Relaxed surfaces of CeRuPN (P4/nmm)

Miller indices refer to the conventional cell with roughly a = 4.0 Å, c = 8.2 Å. A slab's termination, or an adsorbate's site, needn't be the most stable one. Unless it was free, the lattice is the bulk crystal's, which may come from another functional.

A (001) slab with Ce2N2 beyond the crystal's formula (Ce4N4P2Ru2), relaxed in r2SCAN:
12
Lattice="4.0014 0 0 0 4.0014 0 0 0 25.9527" pbc="T T F"
Ce 3.001 3.001 7.978
N 3.001 1 8.909
N 1 3.001 8.909
Ce 1 1 10.148
P 3.001 3.001 11.819
Ru 3.001 1 12.976
Ru 1 3.001 12.976
P 1 1 14.134
Ce 3.001 3.001 15.805
N 3.001 1 17.044
N 1 3.001 17.044
Ce 1 1 17.975

A (001) slab with P2Ru2 beyond the crystal's formula (Ce2N2P4Ru4), relaxed in r2SCAN:
12
Lattice="4.0014 0 0 0 4.0014 0 0 0 26.0623" pbc="T T F"
P 3.001 3.001 7.858
Ru 3.001 1 8.966
Ru 1 3.001 8.966
P 1 1 10.087
Ce 3.001 3.001 11.935
N 3.001 1 13.031
N 1 3.001 13.031
Ce 1 1 14.127
P 3.001 3.001 15.976
Ru 3.001 1 17.096
Ru 1 3.001 17.096
P 1 1 18.204
